Relaxed surfaces of Ba2RuGe3 (P-62m)

Miller indices refer to the conventional cell with roughly a = 12.0 Å, c = 4.0 Å. A slab's termination, or an adsorbate's site, needn't be the most stable one. Unless it was free, the lattice is the bulk crystal's, which may come from another functional.

A (22-41) slab (30 Ba, 45 Ge and 15 Ru atoms), relaxed in r2SCAN with the first 29 atoms held:
90
Lattice="14.5792 0 0 -0.0876 14.579 0 0 0 27.9489" pbc="T T F"
Ge 2.411 0.609 11.984
Ge 0.595 2.415 11.984
Ba 11.784 1.381 12.76
Ba 1.31 11.792 12.76
Ge 11.667 4.86 13.018
Ge 4.79 11.696 13.018
Ba 7.406 1.743 13.124
Ba 1.699 7.416 13.124
Ge 9.679 6.495 13.357
Ge 6.437 9.718 13.357
Ba 6.199 6.236 13.452
Ge 0.595 0.599 13.789
Ru 2.401 2.415 13.8
Ru 12.091 7.275 13.8
Ge 13.726 9.261 13.811
Ru 7.202 12.134 13.8
Ge 9.179 13.782 13.811
Ba 11.389 11.458 13.938
Ge 4.812 3.025 14.413
Ge 2.996 4.83 14.413
Ba 14.185 3.796 15.189
Ba 3.711 14.207 15.189
Ge 14.068 7.276 15.448
Ge 7.191 14.111 15.448
Ba 9.806 4.158 15.554
Ba 4.099 9.831 15.554
Ge 12.08 8.91 15.787
Ge 8.838 12.133 15.787
Ba 8.6 8.651 15.882
Ba 10.37 1.2 7.683
Ba 0.784 10.312 7.679
Ba 11.454 7.311 8.104
Ba 5.184 5.549 8.227
Ge 11.848 10.972 8.303
Ba 1.826 1.882 8.611
Ge 5.454 2.18 8.659
Ge 9.825 4.38 8.761
Ge 0.187 7.116 8.776
Ge 4.432 8.92 8.994
Ge 1.792 5.366 9.134
Ge 13.214 0.718 9.175
Ge 0.639 13.271 9.203
Ru 12.842 12.858 9.256
Ge 7.255 0.783 9.366
Ru 7.701 3.209 9.35
Ru 2.385 7.628 9.903
Ba 13.141 4.151 10.038
Ba 4.297 13.178 9.974
Ge 2.554 10.106 10.288
Ge 9.858 2.533 10.511
Ba 7.869 8.171 10.606
Ba 9.287 12.927 10.609
Ba 13.299 9.286 10.775
Ge 4.587 7.209 10.928
Ru 0.038 0.1 11.085
Ge 7.164 4.481 11.185
Ba 3.813 3.747 11.297
Ru 9.583 4.911 11.276
Ge 11.233 6.891 11.395
Ge 6.629 11.191 11.351
Ru 4.495 9.541 11.633
Ge 12.912 12.896 11.581
Ge 11.589 1.694 15.738
Ge 1.277 11.786 15.84
Ru 4.821 4.949 16.139
Ge 3.025 2.845 16.24
Ru 9.885 14.483 16.19
Ru 14.51 9.78 16.319
Ba 13.241 13.737 16.336
Ge 7.139 5.542 16.952
Ge 5.224 7.252 16.994
Ba 6.06 2.477 17.682
Ge 9.476 1.725 17.848
Ba 2.274 5.7 17.81
Ru 2.236 11.387 17.92
Ru 11.959 1.696 18
Ge 1.342 9.077 18.226
Ba 11.114 10.974 18.278
Ge 14.443 11.341 18.313
Ge 4.037 12.761 18.433
Ge 13.691 3.18 18.501
Ba 12.784 6.817 18.467
Ru 7.382 7.396 18.557
Ba 1.504 0.577 18.664
Ba 7.442 13.011 18.714
Ge 10.679 14.241 18.653
Ge 5.496 5.64 18.921
Ge 9.668 8.011 19.119
Ge 7.99 9.73 19.194
Ba 4.751 9.163 19.572

A (11-20) slab (12 Ba, 18 Ge and 6 Ru atoms), relaxed in r2SCAN with the first 13 atoms held:
36
Lattice="4.1833 0 0 0 20.68 0 0 0 26.6497" pbc="T T F"
Ge 2.092 2.286 11.171
Ge 2.092 18.394 11.171
Ge 2.092 10.34 11.701
Ba 0 7.384 11.929
Ba 0 13.296 11.929
Ba 0 0 12.78
Ba 2.092 4.024 13.87
Ba 2.092 16.656 13.87
Ge 2.092 7.134 14.714
Ge 2.092 13.546 14.714
Ba 2.092 10.34 14.869
Ge 2.092 1.28 15.454
Ge 2.092 19.4 15.454
Ba 2.092 6.277 7.807
Ba 2.092 14.403 7.807
Ba 2.092 0 8.735
Ge 2.092 3.25 8.842
Ge 2.092 17.43 8.842
Ge 2.092 9.052 9.498
Ge 2.092 11.628 9.498
Ru 0 10.34 9.97
Ru 0 3.483 10.559
Ru 0 17.197 10.559
Ge 2.092 4.92 10.763
Ge 2.092 15.76 10.763
Ru 0 6.974 16.048
Ru 0 13.706 16.048
Ru 0 0 16.492
Ge 2.092 5.574 16.807
Ge 2.092 15.106 16.807
Ge 2.092 8.018 17.21
Ge 2.092 12.662 17.21
Ba 0 3.066 17.54
Ba 0 17.614 17.54
Ge 2.092 0 17.755
Ba 0 10.34 18.285
